Relaxed point defects in BaZn2O3 (Immm)

Each is one defect in a periodic cell, named by the atoms that it adds and removes. Nearby atoms may have rearranged, and its site needn't be the most stable one. Unless it was free, the lattice is the bulk crystal's, which may come from another functional.

One interstitial Mn atom (Ba9MnO27Zn18, charge +3, atomic moments summing to 3.8 μB), loosely relaxed in r2SCAN:
55
Lattice="5.2958 6.4664 5.234 -5.2958 6.4664 5.234 5.2958 -6.4664 5.234" pbc="T T T"
Zn 1.85 -2.16 1.949
Zn 1.786 2.153 1.933
Zn -1.743 2.198 1.994
O 1.739 0.024 2.274
O -0.005 2.131 2.989
Zn -0.017 0.045 3.229
Ba 1.713 1.647 5.074
O 3.575 -4.284 5.258
Ba 5.282 -2.174 5.29
O 3.587 -0.076 5.261
O 3.446 4.327 5.268
O 0.516 4.283 5.41
Mn 2.091 3.998 6.561
Zn 4.322 4.504 7.041
Zn 3.544 -0.201 7.216
Zn 7.055 -0.016 7.17
Zn -0.311 4.353 7.244
Zn -0.086 8.647 7.199
O 3.26 2.692 7.335
O -0.067 2.131 7.414
O 7.113 2.096 7.43
O -0.098 6.494 7.4
O 7.02 -2.132 7.463
O 3.54 6.287 7.467
O 3.588 -2.178 7.748
O 1.781 0.063 8.067
O 1.764 8.555 8.112
O 5.214 0.173 8.175
O 1.43 4.366 8.249
O -1.858 4.303 8.333
O -1.81 8.638 8.259
O 5.544 4.191 8.38
Zn 1.685 6.483 8.433
Zn 1.652 2.073 8.456
Zn 5.393 2.159 8.489
Zn -1.771 6.438 8.473
Zn 5.411 -2.252 8.586
Ba 0.03 0.118 10.329
Ba 3.472 4.297 10.325
Ba 3.518 0.042 10.416
Ba 7.054 0.292 10.403
O 1.779 2.122 10.416
O 5.181 6.363 10.429
O 1.752 6.472 10.411
Ba -0.014 8.508 10.416
O 5.218 2.19 10.456
Ba 3.481 8.55 10.454
O 1.7 10.784 10.484
Ba 7.044 4.265 10.554
Zn 5.201 6.39 12.413
O 5.29 4.303 12.785
O 3.501 6.429 13.489
Zn 3.477 4.303 13.693
Zn 3.526 8.606 13.712
Zn 7.02 4.253 13.768

One interstitial Mn atom (Ba9MnO27Zn18, charge +1, atomic moments summing to 3.9 μB), loosely relaxed in r2SCAN:
55
Lattice="5.2958 6.4664 5.234 -5.2958 6.4664 5.234 5.2958 -6.4664 5.234" pbc="T T T"
Zn 1.817 -2.168 1.936
Zn 1.79 2.161 1.924
Zn -1.71 2.171 1.983
O 1.789 0.026 2.202
O 0.024 2.142 2.978
Zn 0.054 0.005 3.234
Ba 1.773 1.779 5.119
O 3.605 -4.288 5.242
O 3.606 -0.045 5.243
O -3.521 4.299 5.22
O 3.532 4.299 5.239
Ba 1.779 -2.164 5.31
Ba 5.304 -2.166 5.275
O 0.122 4.298 5.294
Mn 1.883 4.298 6.357
Zn 3.588 -0.037 7.219
Zn 7.084 -0.029 7.159
Zn 4.069 4.301 7.173
Zn -0.039 8.631 7.198
Zn -0.312 4.298 7.283
O 7.068 -2.167 7.446
O -0.077 2.13 7.44
O 7.087 2.105 7.436
O -0.078 6.469 7.439
O 3.616 2.272 7.489
O 3.613 6.329 7.488
O 3.559 -2.166 7.579
O 1.791 0.053 8.106
O 1.79 8.547 8.105
O 5.321 -0.009 8.215
O -1.774 8.633 8.233
O -1.883 4.299 8.345
O 1.531 4.3 8.279
Zn 1.757 2.181 8.4
O 5.522 4.3 8.358
Zn 1.755 6.419 8.401
Zn 1.776 -2.168 8.494
Zn 5.36 -2.17 8.526
Zn 5.353 2.128 8.469
Zn -1.775 6.467 8.474
Ba 3.538 0.035 10.418
Ba 0.039 0.061 10.387
Ba 7.068 0.348 10.355
O 1.786 2.137 10.41
Ba 3.515 4.302 10.393
O 1.786 6.463 10.41
Ba 0.038 8.537 10.387
Ba 3.539 8.563 10.418
O 5.25 2.2 10.455
O 5.248 6.401 10.455
Zn 5.258 6.438 12.433
O 5.313 4.301 12.768
O 3.522 6.432 13.467
Zn 3.511 4.299 13.709
Zn 3.521 8.597 13.708

One interstitial Mn atom (Ba9MnO27Zn18, charge -1, atomic moments summing to 3.7 μB), loosely relaxed in r2SCAN:
55
Lattice="5.2958 6.4664 5.234 -5.2958 6.4664 5.234 5.2958 -6.4664 5.234" pbc="T T T"
Zn 1.758 2.131 1.9
Zn 1.779 -2.165 1.958
Zn -1.72 2.156 1.999
O 1.753 -0.004 2.2
O 0.063 2.184 2.996
Zn 0.046 0.015 3.273
O 2.948 4.298 4.959
O 3.538 -4.296 5.232
Ba 5.275 -2.166 5.24
O 3.539 -0.037 5.232
Ba 1.726 1.91 5.151
O -3.451 4.298 5.201
O -0.111 4.299 5.25
Ba 1.785 -2.166 5.433
Mn 2.282 4.301 6.699
Zn 7.055 0 7.136
Zn 4.549 4.294 7.147
Zn 3.581 -0.024 7.234
Zn -0.179 4.3 7.197
Zn -0.076 8.609 7.192
O 7.03 -2.166 7.285
O 7.05 2.139 7.434
O -0.058 2.134 7.462
O -0.06 6.467 7.459
O 3.579 -2.168 7.56
O 3.59 2.023 7.582
O 3.584 6.579 7.581
O 1.724 -0.049 8.125
O 1.721 8.648 8.127
O 5.36 -0.052 8.234
O -1.814 8.578 8.191
O -1.826 4.3 8.263
Zn 1.743 2.122 8.421
O 1.559 4.302 8.408
Zn 1.739 6.48 8.424
Zn 5.39 -2.168 8.531
Zn 5.348 2.117 8.51
Zn -1.798 6.429 8.466
O 5.616 4.302 8.7
Ba 3.494 4.299 10.339
Ba 3.501 -0.026 10.423
Ba 7.025 0.223 10.384
O 1.707 2.066 10.406
O 1.709 6.536 10.408
Ba -0.048 8.58 10.362
Ba 3.505 8.625 10.424
O 5.2 2.136 10.479
O 5.198 6.465 10.479
Zn 5.222 6.454 12.426
O 5.235 4.3 12.774
O 3.484 6.486 13.425
Zn 3.417 4.297 13.594
Zn 7.058 4.298 13.737
Zn 3.499 8.635 13.7
Ba 5.248 6.482 15.6

One interstitial Mn atom (Ba9MnO27Zn18, charge +5, atomic moments summing to 3.8 μB), loosely relaxed in r2SCAN:
55
Lattice="5.2958 6.4664 5.234 -5.2958 6.4664 5.234 5.2958 -6.4664 5.234" pbc="T T T"
Zn 1.75 2.011 1.896
Zn -1.678 2.185 1.984
O 1.75 -0.074 2.33
O 0.072 2.135 2.983
Ba 1.748 1.466 4.984
O 3.62 -4.275 5.241
O 3.628 -0.179 5.216
Ba 5.247 2.115 5.259
O 0.354 4.333 5.347
O 3.134 4.337 5.346
Mn 1.744 3.654 6.478
Zn 3.562 -0.253 7.168
Zn 7.04 0.045 7.16
O 0.376 2.548 7.215
O 3.116 2.557 7.213
Zn 7.043 4.315 7.182
Zn 3.835 4.557 7.249
Zn -0.131 8.652 7.217
Zn -0.342 4.561 7.252
O -0.111 6.532 7.44
O 3.6 6.524 7.448
O 7.044 -1.957 7.491
O 7.047 2.119 7.518
O 3.632 -2.199 7.714
O 1.75 -0.06 8.013
O 1.738 4.628 7.985
O 1.745 8.633 8.014
O 5.155 0.283 8.136
O -1.874 8.607 8.223
O -1.863 4.167 8.284
O 5.359 4.169 8.282
Zn 1.744 6.637 8.448
Zn 1.753 1.876 8.499
Zn 5.325 2.193 8.523
Zn -1.768 6.432 8.478
Zn 5.267 6.431 8.474
Zn 5.444 -2.298 8.559
Zn 8.649 -2.29 8.559
Ba 3.525 -0.029 10.372
Ba 7.044 0.263 10.449
O 1.75 2.055 10.406
O 5.167 6.288 10.446
O 1.744 6.538 10.392
O 5.169 2.194 10.473
Ba 7.046 4.185 10.54
Ba 0.042 4.274 10.473
Ba 3.452 4.28 10.47
Ba 3.544 8.582 10.491
O 1.745 10.736 10.482
Zn 5.235 6.217 12.398
O 5.161 4.266 12.939
O 3.638 6.739 13.371
Zn 7.04 4.204 13.774
Zn 3.476 8.654 13.756
Ba 5.268 6.442 15.609

One interstitial Mn atom (Ba9MnO27Zn18, atomic moments summing to 4.6 μB), loosely relaxed in r2SCAN:
55
Lattice="5.2958 6.4664 5.234 -5.2958 6.4664 5.234 5.2958 -6.4664 5.234" pbc="T T T"
Zn 1.831 2.111 1.912
Zn -1.667 2.156 1.94
O 1.798 -0.038 2.23
O 0.086 2.12 2.926
Zn 0.038 -0.023 3.235
O 3.267 -2.182 3.505
O 0.559 4.288 5.003
Ba 1.884 1.968 5.112
Ba -1.68 2.115 5.077
O 3.658 -4.33 5.238
O 0.036 0.01 5.227
O 3.661 -0.012 5.234
O 3.646 4.299 5.213
Mn 0.861 4.266 6.856
Zn -1.415 4.349 6.982
Zn 7.13 0.024 7.149
Zn 0.021 0.024 7.2
Zn 3.63 -0.029 7.172
Zn 3.616 4.296 7.165
Zn 6.859 4.294 7.189
Zn 0.024 8.566 7.2
O 7.181 -2.165 7.368
O 3.597 2.127 7.441
O 3.594 6.466 7.441
O 0.096 2.247 7.491
O 7.09 2.171 7.45
O 0.085 6.364 7.505
O 3.602 -2.164 7.565
O 1.814 -0.026 8.12
O 1.818 8.626 8.122
O 5.384 0.012 8.161
O -1.719 8.543 8.179
O 5.265 4.298 8.289
Zn 5.442 -2.168 8.372
O 1.993 4.3 8.4
Zn 1.865 2.098 8.463
Zn -1.736 2.173 8.495
Zn 5.339 2.153 8.467
Zn -1.736 6.444 8.499
Zn 1.863 6.492 8.465
Ba 3.612 0.048 10.286
Ba 0.062 0.001 10.427
Ba 7.176 0.15 10.356
O 1.863 2.082 10.426
Ba 0.076 4.296 10.372
O 1.869 6.521 10.428
Ba 0.066 8.599 10.425
O 1.621 10.766 10.43
O 5.336 2.125 10.46
Ba 3.595 4.3 10.503
Ba 7.043 4.296 10.656
O 5.284 4.3 12.766
O 3.581 6.535 13.415
Zn 3.543 4.296 13.737
Zn 7.069 4.297 13.736

One interstitial Mn atom (Ba9MnO27Zn18, charge +2, atomic moments summing to 4.7 μB), loosely relaxed in r2SCAN:
55
Lattice="5.2958 6.4664 5.234 -5.2958 6.4664 5.234 5.2958 -6.4664 5.234" pbc="T T T"
Zn 1.776 2.156 1.936
Zn 1.816 -2.171 1.959
Zn -1.756 2.191 1.989
O 1.763 0.034 2.245
O -0.024 2.111 2.971
Ba 1.733 1.748 5.094
O 3.564 -4.294 5.249
O 3.544 4.32 5.236
Ba 5.282 -2.169 5.306
O 3.569 -0.053 5.251
O 0.269 4.29 5.328
Mn 1.994 4.253 6.482
Zn 4.247 4.336 7.076
Zn 3.54 -0.104 7.217
Zn 7.059 -0.018 7.168
Zn -0.065 8.635 7.19
Zn -0.305 4.306 7.283
O -0.054 2.147 7.425
O 3.497 2.428 7.432
O 3.517 6.234 7.445
O -0.068 6.459 7.415
O 7.041 -2.161 7.475
O 7.047 2.104 7.477
O 3.545 -2.175 7.646
O 1.774 0.06 8.114
O 1.764 8.54 8.119
O 5.256 0.033 8.203
O -1.787 8.621 8.242
O -1.879 4.294 8.342
Zn 1.724 2.145 8.449
O 1.47 4.317 8.351
O 5.534 4.307 8.402
Zn 1.715 6.449 8.449
Zn 5.266 2.134 8.453
Zn -1.773 6.445 8.473
Zn 5.285 6.477 8.46
Zn 5.357 -2.176 8.556
Ba 7.021 0.348 10.332
Ba 3.513 0.022 10.439
Ba 0.021 0.095 10.368
O 1.78 2.127 10.43
O 5.217 2.188 10.443
Ba 3.486 4.31 10.356
O 5.222 6.41 10.448
O 1.77 6.484 10.432
Ba -0.001 8.508 10.384
Ba 3.52 8.572 10.443
Ba 7.042 4.291 10.546
O 1.741 10.763 10.479
Zn 5.238 6.423 12.424
O 5.297 4.3 12.768
O 3.508 6.453 13.463
Zn 3.5 4.301 13.696
Zn 3.519 8.606 13.703
Zn 7.032 4.289 13.752

One interstitial Mn atom (Ba9MnO27Zn18, charge +4, atomic moments summing to 2.9 μB), loosely relaxed in r2SCAN:
55
Lattice="5.2958 6.4664 5.234 -5.2958 6.4664 5.234 5.2958 -6.4664 5.234" pbc="T T T"
Zn 1.765 2.041 1.91
Zn -1.68 2.194 1.991
O 1.765 -0.049 2.33
O 0.079 2.146 2.994
Ba 1.767 1.472 4.977
O 3.649 -0.15 5.224
O 3.608 -4.27 5.256
Ba 5.278 2.113 5.26
O -3.53 4.316 5.257
O 0.376 4.323 5.349
O 3.151 4.324 5.349
Mn 1.763 3.658 6.491
Zn 3.584 -0.228 7.182
Zn 7.063 0.052 7.181
O 0.388 2.548 7.215
O 3.134 2.546 7.207
Zn 7.064 4.295 7.2
Zn -0.338 4.55 7.249
Zn -0.086 8.662 7.223
Zn 3.864 4.545 7.25
O 7.068 2.135 7.43
O -0.079 6.514 7.441
O 3.609 6.511 7.444
O 7.06 -1.993 7.485
O 3.623 -2.187 7.703
O 1.766 -0.027 8.023
O 1.765 4.607 8.011
O 1.766 8.622 8.103
O 5.193 0.232 8.175
O -1.846 8.615 8.227
O -1.848 4.199 8.312
O 5.379 4.196 8.306
Zn 1.766 1.897 8.507
Zn 5.373 2.18 8.522
Zn -1.744 6.438 8.474
Zn 5.276 6.433 8.475
Zn 1.766 6.623 8.455
Zn 5.435 -2.272 8.552
Ba 3.547 -0.004 10.382
O 1.766 2.072 10.413
O 1.766 6.504 10.402
Ba 7.059 0.252 10.458
O 5.22 2.201 10.488
Ba 7.067 4.199 10.545
Ba 0.049 4.279 10.475
Ba 3.477 4.275 10.474
O 5.176 6.312 10.459
Ba 3.548 8.581 10.493
Zn 5.243 6.236 12.417
O 5.205 4.278 12.936
O 3.635 6.688 13.418
Zn 3.391 4.197 13.786
Zn 7.061 4.217 13.783
Zn 3.467 8.644 13.756
Ba 5.286 6.46 15.62
